Relaxed point defects in BeSiN2 (Pna21)

Each is one defect in a periodic cell, named by the atoms that it adds and removes. Nearby atoms may have rearranged, and its site needn't be the most stable one. Unless it was free, the lattice is the bulk crystal's, which may come from another functional.

C in place of one N atom (Be32CN63Si32, charge +1, atomic moments summing to 1.2 μB), loosely relaxed in r2SCAN:
128
Lattice="0 5.7414 -9.3458 0 -5.7414 -9.3458 -9.9413 5.7414 0" pbc="T T T"
N -4.577 3.575 -16.95
N -7.015 5.009 -16.952
N -2.128 2.169 -16.925
C -9.512 6.523 -16.889
Si -2.93 0.733 -16.353
Si -5.396 2.158 -16.36
Be -7.85 3.579 -16.353
Be -0.511 -0.881 -16.298
N -0.423 -0.737 -14.594
N -2.876 0.71 -14.61
N -5.36 2.175 -14.611
N -0.403 2.185 -14.605
N -7.871 3.609 -14.584
N -2.907 3.615 -14.581
N -5.386 5.009 -14.581
N -7.835 6.438 -14.605
Si -2.072 -0.709 -14.014
Be -4.56 0.725 -14.018
Be -7.034 2.151 -14.025
Be -2.088 2.161 -14.007
Si -9.505 3.584 -14.02
Si -4.544 3.592 -14.017
Si -7.019 5.015 -14.009
Be -9.519 6.475 -14.024
N -2.085 -0.692 -12.274
N -9.544 3.582 -12.276
N -4.569 3.578 -12.269
N -7.058 5.043 -12.267
N -2.083 5.05 -12.27
N -9.514 6.486 -12.255
N -9.543 9.321 -12.271
N -4.543 0.742 -12.249
N -7.027 2.142 -12.25
N -2.06 2.143 -12.245
N -4.545 6.482 -12.248
N -7.031 7.881 -12.249
Si -0.426 -3.575 -11.706
Be -2.898 -2.143 -11.686
Be -5.373 -0.714 -11.688
Be -0.41 -0.708 -11.686
Si -7.862 0.724 -11.705
Si -2.905 0.726 -11.684
Si -5.385 2.16 -11.687
Si -0.42 2.159 -11.687
Be -7.861 3.594 -11.683
Be -2.893 3.597 -11.684
Be -5.376 5.028 -11.681
Si -7.874 6.464 -11.685
N -0.394 -3.563 -9.944
N -2.905 -2.124 -9.917
N -5.382 -0.73 -9.92
N -0.42 -0.731 -9.914
N -7.839 0.7 -9.942
N -2.875 0.71 -9.938
N -5.358 2.177 -9.939
N -0.391 2.176 -9.938
N -7.874 3.608 -9.91
N -2.898 3.617 -9.908
N -5.389 5.009 -9.91
N -0.413 5.014 -9.897
N -7.849 6.444 -9.937
N -2.876 6.451 -9.938
N -5.362 7.916 -9.938
N -7.874 9.352 -9.909
Be -9.514 0.729 -9.562
Be -2.091 -3.575 -9.355
Si -4.544 -2.149 -9.353
Si -7.013 -0.726 -9.356
Si -2.062 -0.708 -9.351
Be -4.551 0.726 -9.35
Be -7.029 2.16 -9.354
Si -9.513 3.6 -9.359
Si -4.542 3.595 -9.351
Si -7.029 5.028 -9.351
Si -2.068 5.036 -9.353
Be -9.524 6.463 -9.351
Si -9.509 9.323 -9.35
Be -2.069 2.157 -9.349
Be -4.562 6.466 -9.35
Be -7.037 7.891 -9.35
N -2.088 -0.692 -7.601
N -4.539 0.739 -7.576
N -7.017 2.138 -7.581
N -2.058 2.142 -7.572
N -9.551 3.58 -7.607
N -4.569 3.579 -7.601
N -7.061 5.038 -7.601
N -2.087 5.06 -7.6
N -9.515 6.476 -7.576
N -4.559 6.478 -7.576
N -7.035 7.873 -7.577
N -9.548 9.31 -7.597
Si -0.527 -3.493 -6.994
Be -2.928 -2.127 -7.011
Be -5.358 -0.727 -7.01
Be -0.416 -0.7 -7.01
Si -7.76 0.685 -6.997
Si -2.903 0.724 -7.011
Si -0.42 2.137 -7.009
Si -5.372 2.158 -7.011
Be -7.864 3.59 -7.009
Be -2.905 3.579 -7.002
Be -5.383 5.026 -7.01
Si -7.873 6.456 -7.012
N -2.875 0.708 -5.263
N -5.359 2.176 -5.265
N -0.388 2.172 -5.262
N -7.846 6.442 -5.263
N -0.419 -0.731 -5.237
N -7.875 3.607 -5.24
N -2.904 3.614 -5.24
N -5.388 5.009 -5.239
Si -2.062 -0.71 -4.675
Be -4.554 0.724 -4.673
Be -7.033 2.162 -4.672
Be -2.072 2.157 -4.677
Si -9.51 3.601 -4.672
Si -4.545 3.594 -4.674
Si -7.026 5.024 -4.679
Be -9.521 6.463 -4.678
N -2.063 2.143 -2.905
N -4.572 3.575 -2.928
N -7.057 5.042 -2.93
N -9.513 6.485 -2.897
Be -0.409 -0.713 -2.364
Si -2.908 0.726 -2.343
Si -5.39 2.157 -2.341
Be -7.862 3.592 -2.34

C in place of one N atom (Be32CN63Si32, charge +3), loosely relaxed in r2SCAN:
128
Lattice="0 5.7414 -9.3458 0 -5.7414 -9.3458 -9.9413 5.7414 0" pbc="T T T"
N -2.162 2.099 -16.928
N -4.585 3.57 -16.94
N -7.092 5.098 -16.932
Be -7.867 3.631 -16.353
Be -0.433 -0.659 -16.34
Si -2.953 0.674 -16.349
Si -5.392 2.147 -16.347
N -2.897 0.674 -14.597
N -5.38 2.145 -14.599
N -2.944 3.552 -14.577
N -5.392 4.99 -14.583
N -7.859 6.451 -14.595
N -0.421 -0.747 -14.53
N -0.42 2.09 -14.504
N -7.88 3.604 -14.547
Si -2.083 -0.738 -14.019
Be -4.567 0.699 -14.008
Be -7.033 2.137 -14.022
Be -2.117 2.108 -13.958
Si -9.505 3.589 -14.004
Si -4.578 3.561 -14.004
Si -7.025 5.033 -14.032
Be -9.527 6.44 -14.001
N -2.088 -0.716 -12.255
N -7.021 2.113 -12.255
N -4.582 3.555 -12.258
N -7.054 5.037 -12.282
N -2.079 5.012 -12.281
N -7.028 7.879 -12.252
N -9.536 9.317 -12.266
N -4.544 0.711 -12.23
N -2.076 2.115 -12.211
N -9.516 6.476 -12.211
N -4.559 6.454 -12.249
N -9.571 3.555 -12.126
Be -0.463 -0.625 -11.856
Si -0.498 -3.719 -11.757
Be -2.922 -2.179 -11.696
Be -5.382 -0.735 -11.673
Si -7.878 0.702 -11.687
Si -2.916 0.701 -11.658
Si -5.378 2.127 -11.669
Si -0.431 2.169 -11.679
Be -7.703 3.572 -11.744
Be -2.906 3.566 -11.662
Be -5.371 5.01 -11.676
Si -7.853 6.463 -11.695
Si -9.48 3.6 -10.112
N -0.421 -3.58 -10.005
N -7.814 6.455 -9.952
N -2.915 -2.17 -9.916
N -5.394 -0.737 -9.898
N -7.86 0.72 -9.937
N -2.85 0.665 -9.898
N -5.349 2.15 -9.921
N -0.38 2.224 -9.942
N -7.823 3.602 -9.942
N -2.893 3.593 -9.898
N -5.386 4.992 -9.902
N -0.417 5.051 -9.903
N -2.886 6.427 -9.942
N -5.362 7.902 -9.934
N -7.871 9.364 -9.899
N -0.377 -0.721 -9.718
Si -2.094 -0.782 -9.37
Si -7.016 5.034 -9.354
Be -9.393 6.677 -9.412
Be -2.108 -3.622 -9.346
Si -4.568 -2.162 -9.344
Si -7.036 -0.696 -9.335
Be -4.55 0.699 -9.333
Be -9.533 0.783 -9.323
Be -7.019 2.137 -9.344
Be -2.054 2.154 -9.335
Si -4.534 3.577 -9.342
Si -2.061 5.021 -9.342
Be -4.563 6.449 -9.345
Be -7.015 7.921 -9.343
Si -9.509 9.391 -9.339
Be -0.181 -0.451 -7.972
N -9.427 6.673 -7.681
N -1.991 -0.798 -7.557
N -4.491 0.697 -7.566
N -9.548 0.966 -7.558
N -2.034 2.113 -7.56
N -6.993 2.168 -7.565
N -4.556 3.559 -7.59
N -7.095 5.032 -7.607
N -2.089 5.033 -7.587
N -4.581 6.452 -7.568
N -7.017 7.908 -7.568
N -9.551 9.409 -7.582
Be -2.98 -2.246 -6.982
Be -5.387 -0.725 -6.998
Si -2.86 0.707 -6.975
Si -7.906 0.789 -6.995
Si -5.332 2.12 -7.007
Si -0.403 2.237 -7.011
Be -2.892 3.582 -7.004
Be -5.353 5.015 -6.999
Si -7.847 6.496 -7.019
Si -0.614 -3.481 -6.87
Be -7.513 3.604 -6.89
C -0.595 -1.501 -6.812
N -0.479 -0.925 -5.384
N -2.85 0.655 -5.254
N -5.35 2.142 -5.261
N -7.879 3.587 -5.254
N -7.861 6.424 -5.281
N -0.374 2.17 -5.249
N -2.906 3.582 -5.232
N -5.403 4.981 -5.238
Si -2.107 -0.792 -4.666
Be -4.563 0.692 -4.665
Be -7.018 2.124 -4.658
Be -2.087 2.129 -4.685
Si -4.549 3.568 -4.67
Si -7.033 5.02 -4.662
Be -9.496 6.461 -4.747
Si -9.5 3.495 -4.639
N -9.517 6.43 -2.97
N -2.105 2.101 -2.936
N -4.573 3.559 -2.923
N -7.062 5.031 -2.925
Be -0.413 -0.738 -2.332
Si -2.931 0.679 -2.343
Si -5.388 2.14 -2.335
Be -7.85 3.591 -2.318

C in place of one N atom (Be32CN63Si32, charge +2, atomic moments summing to 0.6 μB), loosely relaxed in r2SCAN:
128
Lattice="0 5.7414 -9.3458 0 -5.7414 -9.3458 -9.9413 5.7414 0" pbc="T T T"
N -7.128 5.089 -16.955
N -2.171 2.13 -16.898
N -4.611 3.583 -16.942
Si -5.423 2.159 -16.356
Be -7.883 3.609 -16.351
Si -2.981 0.693 -16.332
Be -0.616 -0.998 -16.25
N -0.443 -0.742 -14.604
N -2.899 0.694 -14.59
N -5.375 2.171 -14.61
N -7.883 3.62 -14.597
N -2.926 3.602 -14.567
N -5.405 5.015 -14.594
N -7.877 6.465 -14.628
N -0.455 2.149 -14.479
Si -2.087 -0.721 -13.991
Be -4.58 0.718 -14.003
Be -7.04 2.154 -14.028
Si -9.51 3.58 -14.028
Si -4.572 3.594 -14.016
Si -7.041 5.038 -14.036
Be -9.536 6.446 -13.987
Be -2.145 2.148 -13.927
N -2.085 -0.705 -12.253
N -7.022 2.134 -12.273
N -9.55 3.572 -12.293
N -4.578 3.577 -12.273
N -2.087 5.042 -12.256
N -7.063 5.056 -12.296
N -9.549 9.316 -12.253
N -4.547 0.729 -12.24
N -2.081 2.132 -12.206
N -9.525 6.468 -12.233
N -4.556 6.476 -12.245
N -7.039 7.881 -12.247
Si -0.446 -3.598 -11.758
Be -2.907 -2.159 -11.677
Be -5.386 -0.718 -11.676
Be -0.408 -0.726 -11.687
Si -7.871 0.728 -11.708
Si -2.914 0.708 -11.657
Si -0.43 2.149 -11.669
Si -5.385 2.153 -11.691
Be -7.833 3.593 -11.738
Be -2.903 3.591 -11.666
Be -5.383 5.025 -11.69
Si -7.877 6.462 -11.684
N -0.429 -3.586 -10.031
N -7.84 0.728 -9.96
N -7.814 3.604 -9.996
N -2.912 -2.142 -9.897
N -0.39 -0.772 -9.867
N -5.4 -0.729 -9.903
N -2.86 0.681 -9.914
N -5.332 2.17 -9.945
N -0.387 2.169 -9.921
N -2.888 3.615 -9.899
N -5.381 5.009 -9.911
N -0.404 5.037 -9.872
N -7.849 6.44 -9.935
N -2.885 6.446 -9.93
N -5.374 7.912 -9.932
N -7.881 9.358 -9.901
Si -9.45 3.519 -9.519
Be -2.09 -3.592 -9.372
Si -7.045 -0.698 -9.362
Be -9.514 0.789 -9.449
Be -6.983 2.162 -9.388
Si -4.53 3.595 -9.354
Si -7.021 5.021 -9.376
Si -2.058 5.039 -9.351
Be -9.516 6.447 -9.352
Be -4.57 6.463 -9.351
Si -9.518 9.338 -9.35
Si -4.564 -2.15 -9.348
Si -2.049 -0.744 -9.341
Be -4.548 0.714 -9.349
Be -2.068 2.147 -9.344
Be -7.048 7.897 -9.348
C -9.364 2.911 -7.767
N -9.364 1.336 -7.714
N -2.073 -0.723 -7.579
N -4.532 0.722 -7.575
N -2.064 2.122 -7.565
N -6.919 2.174 -7.592
N -4.54 3.587 -7.598
N -7.087 5.024 -7.615
N -2.092 5.057 -7.587
N -9.532 6.451 -7.563
N -4.593 6.467 -7.571
N -7.063 7.88 -7.573
N -9.576 9.316 -7.589
Be -2.97 -2.139 -6.987
Be -5.395 -0.71 -7.006
Si -2.912 0.707 -7.002
Si -7.803 0.818 -7.012
Si -0.43 2.137 -7.007
Si -5.312 2.158 -7.003
Be -7.638 3.581 -6.951
Be -2.914 3.574 -7
Be -5.379 5.015 -7.005
Si -7.88 6.453 -7.009
Be -0.545 -0.514 -6.902
Si -0.676 -3.602 -6.793
N -2.879 0.689 -5.26
N -5.354 2.17 -5.259
N -0.395 2.164 -5.265
N -7.854 6.433 -5.267
N -0.435 -0.758 -5.246
N -7.889 3.6 -5.247
N -2.912 3.608 -5.234
N -5.402 4.997 -5.239
Be -4.563 0.718 -4.663
Be -2.092 2.146 -4.677
Be -7.035 2.152 -4.658
Si -4.551 3.589 -4.658
Si -7.032 5.027 -4.665
Be -9.515 6.461 -4.673
Si -2.086 -0.728 -4.649
Si -9.519 3.589 -4.643
N -2.087 2.131 -2.927
N -4.58 3.575 -2.916
N -7.066 5.038 -2.927
N -9.516 6.47 -2.926
Be -0.407 -0.708 -2.331
Si -2.921 0.719 -2.337
Si -5.397 2.153 -2.334
Be -7.867 3.592 -2.326

C in place of one N atom (Be80CN159Si80, charge -1), loosely relaxed in r2SCAN:
320
Lattice="-4.9707 0 -14.0188 4.9707 11.4828 -9.3458 4.9707 -11.4828 -9.3458" pbc="T T T"
Be 4.559 -0.721 -30.376
N 4.545 -0.742 -28.598
N 4.561 2.144 -28.598
Be 2.898 -3.591 -28.039
Si 2.907 -0.719 -28.039
Be 5.375 0.724 -28.034
Be 2.907 2.145 -28.036
Si 2.909 5.027 -28.037
N 2.908 -3.606 -26.265
N 5.364 -2.171 -26.292
N 2.878 -0.701 -26.289
N 5.394 0.733 -26.255
N 2.904 2.136 -26.256
N 2.873 5.04 -26.286
Si 2.064 -5.024 -25.701
Si 4.548 -3.589 -25.704
Be 2.073 -2.152 -25.702
Be 4.559 -0.718 -25.702
Si 2.064 0.719 -25.704
Si 4.551 2.157 -25.711
Be 2.073 3.59 -25.701
Si 2.063 6.458 -25.701
N 2.076 -7.874 -23.96
N 2.099 -5.042 -23.955
N 4.581 -3.572 -23.956
N 2.094 0.699 -23.954
N 7.063 0.699 -23.953
N 4.579 2.171 -23.956
N 2.093 6.443 -23.953
N 2.062 -2.134 -23.928
N 4.549 -0.737 -23.927
N 2.065 3.607 -23.926
Be 0.403 -10.756 -23.354
Si 2.909 -6.47 -23.368
Be 0.407 -5.032 -23.367
Be 2.896 -3.594 -23.364
Si 0.422 -2.153 -23.366
Si 5.393 -2.154 -23.366
Si 2.909 -0.72 -23.367
Be 0.414 0.719 -23.367
Be 5.383 0.721 -23.367
Be 2.901 2.151 -23.367
Si 0.424 3.589 -23.368
Si 5.393 3.588 -23.364
Si 2.909 5.024 -23.367
Be 0.413 6.461 -23.366
Si 0.424 9.331 -23.367
Si 0.428 -7.891 -23.332
N 0.411 -10.78 -21.583
C 0.417 -7.877 -21.57
N 2.915 -6.425 -21.622
N 0.427 -4.977 -21.597
N 2.908 -3.605 -21.591
N 0.391 -2.158 -21.618
N 5.364 -2.17 -21.618
N 2.878 -0.7 -21.62
N 7.847 -0.701 -21.618
N 0.423 0.738 -21.593
N 5.392 0.735 -21.591
N 2.908 2.134 -21.591
N 0.393 3.571 -21.62
N 5.361 3.571 -21.615
N 2.878 5.041 -21.618
N 0.422 6.474 -21.592
N 2.908 7.875 -21.593
N 0.393 9.305 -21.62
Si -0.416 -9.316 -21.029
Be 2.071 -7.891 -21.019
Be -0.408 -6.459 -21.016
Si 2.062 -5.033 -21.036
Si -0.422 -3.582 -21.033
Si 4.548 -3.591 -21.034
Be 2.073 -2.154 -21.032
Be 7.044 -2.152 -21.03
Be -0.411 -0.717 -21.031
Be 4.559 -0.72 -21.031
Si 2.064 0.718 -21.031
Si 7.034 0.72 -21.029
Si -0.422 2.153 -21.031
Si 4.55 2.152 -21.03
Be 2.075 3.59 -21.03
Be -0.411 5.021 -21.03
Be 4.56 5.023 -21.029
Si 2.063 6.46 -21.031
Si -0.422 7.892 -21.031
Be 2.073 9.334 -21.031
N 4.554 -6.475 -19.252
N 2.096 -5.045 -19.282
N -0.395 -3.567 -19.283
N 4.579 -3.574 -19.284
N 2.062 -2.136 -19.256
N 7.034 -2.138 -19.257
N -0.421 -0.735 -19.255
N 4.549 -0.741 -19.257
N 2.094 0.699 -19.283
N 7.061 0.695 -19.283
N -0.389 2.171 -19.283
N 4.58 2.171 -19.281
N 2.066 3.607 -19.256
N 7.037 3.608 -19.255
N -0.42 5.004 -19.258
N 4.55 5.005 -19.255
N 2.094 6.442 -19.283
N -0.391 7.909 -19.282
N 2.063 9.35 -19.255
N 2.085 -7.883 -19.222
N -0.426 -6.457 -19.222
Be 2.898 -9.328 -18.689
Si 0.419 -7.9 -18.726
Si 2.912 -6.463 -18.689
Be 0.411 -5.025 -18.69
Be 5.384 -5.024 -18.694
Be -2.073 -3.59 -18.694
Be 2.895 -3.596 -18.696
Si 0.422 -2.154 -18.694
Si 5.393 -2.156 -18.695
Si -2.062 -0.718 -18.694
Si 2.909 -0.721 -18.696
Si 7.877 -0.72 -18.691
Be 0.413 0.718 -18.694
Be 5.384 0.717 -18.693
Be 7.882 2.149 -18.682
Be -2.072 2.151 -18.693
Be 2.9 2.15 -18.694
Si 0.425 3.589 -18.695
Si 5.4 3.589 -18.693
Si -2.061 5.023 -18.696
Si 2.91 5.024 -18.695
Be 0.413 6.46 -18.694
Be 2.897 7.896 -18.695
Si 0.422 9.331 -18.695
N 0.393 -7.911 -16.954
N -2.089 5.045 -16.951
N 2.909 -9.351 -16.912
N 2.881 -6.437 -16.939
N 0.425 -5.003 -16.913
N 5.393 -5.006 -16.92
N -2.063 -3.609 -16.917
N 2.907 -3.607 -16.919
N 7.879 -3.611 -16.92
N 0.392 -2.171 -16.945
N 5.362 -2.173 -16.947
N -2.092 -0.701 -16.946
N 2.876 -0.703 -16.948
N 7.841 -0.711 -16.944
N 0.423 0.734 -16.921
N 5.384 0.729 -16.919
N -2.06 2.13 -16.926
N 2.907 2.134 -16.92
N 7.86 2.117 -16.914
N 0.394 3.57 -16.948
N 5.36 3.57 -16.946
N 2.878 5.041 -16.947
N 0.424 6.479 -16.921
N 5.387 6.483 -16.919
N 2.905 7.878 -16.921
Si 2.064 -10.765 -16.357
Be 2.067 -7.892 -16.362
Be -0.41 -6.466 -16.363
Be 4.556 -6.46 -16.354
Si 2.064 -5.023 -16.354
Si 7.033 -5.025 -16.359
Si -0.422 -3.59 -16.357
Si 4.548 -3.59 -16.358
Be -2.897 -2.152 -16.357
Be 2.073 -2.153 -16.358
Be 7.044 -2.155 -16.357
Be -0.413 -0.72 -16.356
Be 4.557 -0.72 -16.359
Si -2.909 0.719 -16.356
Si 2.064 0.717 -16.36
Si 7.029 0.712 -16.358
Si -0.422 2.151 -16.358
Si 4.55 2.151 -16.36
Be -2.895 3.591 -16.355
Be 2.075 3.589 -16.358
Be 7.059 3.585 -16.362
Be -0.411 5.022 -16.356
Be 4.562 5.022 -16.358
Si 2.064 6.46 -16.36
Si 4.545 7.897 -16.36
Be 2.072 9.333 -16.358
N 4.579 -9.313 -14.609
N 2.062 -7.877 -14.581
N -0.422 -6.478 -14.58
N 4.547 -6.477 -14.582
N 2.092 -5.039 -14.605
N 7.065 -5.042 -14.611
N -0.392 -3.569 -14.609
N 4.577 -3.571 -14.609
N -2.906 -2.135 -14.584
N 2.063 -2.135 -14.583
N 7.034 -2.138 -14.581
N -0.423 -0.736 -14.583
N 4.548 -0.739 -14.584
N -2.877 0.7 -14.61
N 2.095 0.7 -14.613
N 7.057 0.693 -14.607
N -0.385 2.169 -14.613
N 4.58 2.169 -14.61
N 2.067 3.606 -14.584
N 7.038 3.609 -14.578
N -0.415 5.006 -14.587
N 4.552 5.005 -14.583
N 2.098 6.442 -14.612
N 4.578 7.914 -14.611
N 2.063 9.349 -14.583
Be 2.897 -9.332 -14.018
Si 5.394 -7.893 -14.021
Si 2.906 -6.461 -14.021
Be 0.412 -5.022 -14.019
Be 5.383 -5.023 -14.02
Be -2.073 -3.588 -14.02
Be 2.897 -3.591 -14.019
Si 0.423 -2.151 -14.021
Si 5.394 -2.154 -14.022
Si -2.065 -0.715 -14.018
Si 2.908 -0.718 -14.023
Be 0.413 0.719 -14.02
Be 5.385 0.717 -14.021
Be -2.08 2.163 -14.019
Be 2.901 2.151 -14.022
Si 0.424 3.589 -14.022
Si 5.398 3.588 -14.026
Si 2.911 5.023 -14.025
Be 0.414 6.457 -14.022
Be 5.386 6.462 -14.022
Be 2.899 7.894 -14.022
Si 2.908 10.764 -14.02
N 5.363 -7.913 -12.279
N 2.874 -6.442 -12.276
N 5.397 -5 -12.252
N 0.392 -2.17 -12.273
N 5.363 -2.17 -12.274
N -2.092 -0.702 -12.271
N 2.882 -0.703 -12.275
N -2.044 2.121 -12.252
N 0.401 3.568 -12.274
N 5.363 3.571 -12.275
N 2.881 5.041 -12.276
N 5.364 9.311 -12.274
N 2.908 -9.349 -12.249
N 0.423 -5.004 -12.245
N 2.907 -3.606 -12.247
N 0.431 0.733 -12.247
N 5.393 0.737 -12.245
N 2.91 2.134 -12.248
N 0.43 6.481 -12.249
N 5.394 6.477 -12.246
N 2.911 7.877 -12.248
Si 4.551 -9.33 -11.682
Be 2.077 -7.894 -11.68
Be 4.559 -6.46 -11.681
Si 2.065 -5.024 -11.682
Si -0.423 -3.588 -11.685
Si 4.548 -3.59 -11.685
Be 2.073 -2.151 -11.685
Be -0.415 -0.716 -11.685
Be 4.56 -0.719 -11.685
Si -2.917 0.725 -11.691
Si 2.068 0.716 -11.687
Si -0.419 2.148 -11.687
Si 4.549 2.153 -11.686
Be 2.074 3.59 -11.685
Be -0.408 5.025 -11.686
Be 4.56 5.021 -11.685
Si 2.066 6.46 -11.687
Si 4.55 7.893 -11.686
Be 4.559 10.765 -11.683
N 4.577 -9.319 -9.949
N 4.546 -6.468 -9.941
N 2.092 -5.039 -9.936
N -0.393 -3.569 -9.937
N 4.576 -3.567 -9.939
N 2.062 -2.131 -9.911
N -0.423 -0.734 -9.909
N 4.55 -0.734 -9.911
N -2.88 0.705 -9.938
N 2.095 0.702 -9.938
N -0.385 2.168 -9.937
N 4.58 2.171 -9.936
N 2.065 3.606 -9.91
N 4.551 5.005 -9.91
N 2.096 6.441 -9.939
N 4.58 7.911 -9.937
N 4.544 10.741 -9.912
Si 0.422 -2.15 -9.351
Si -2.067 -0.711 -9.352
Si 2.909 -0.717 -9.351
Si 2.909 5.022 -9.351
Si 2.921 -6.459 -9.347
Be 0.416 -5.021 -9.347
Be 2.897 -3.59 -9.347
Be 0.412 0.722 -9.347
Be 2.899 2.152 -9.348
Si 0.422 3.588 -9.348
Be 2.899 7.892 -9.348
N 2.858 -6.431 -7.604
N 2.904 -3.6 -7.572
N 0.39 -2.168 -7.602
N -2.093 -0.701 -7.601
N 2.879 -0.698 -7.602
N 0.423 0.736 -7.573
N 2.908 2.135 -7.574
N 0.393 3.571 -7.598
N 2.878 5.04 -7.602
Si 2.06 -5.02 -7.013
Be 2.073 -2.15 -7.014
Be -0.414 -0.719 -7.012
Si 2.063 0.719 -7.012
Si -0.423 2.153 -7.011
Be 2.072 3.59 -7.01
N 2.09 -5.037 -5.261
N 2.095 0.7 -5.265
N 2.063 -2.133 -5.238
N -0.423 -0.736 -5.237
N 2.065 3.607 -5.239
Si 0.423 -2.152 -4.676
Be 0.413 0.72 -4.673
N 0.423 0.733 -2.906
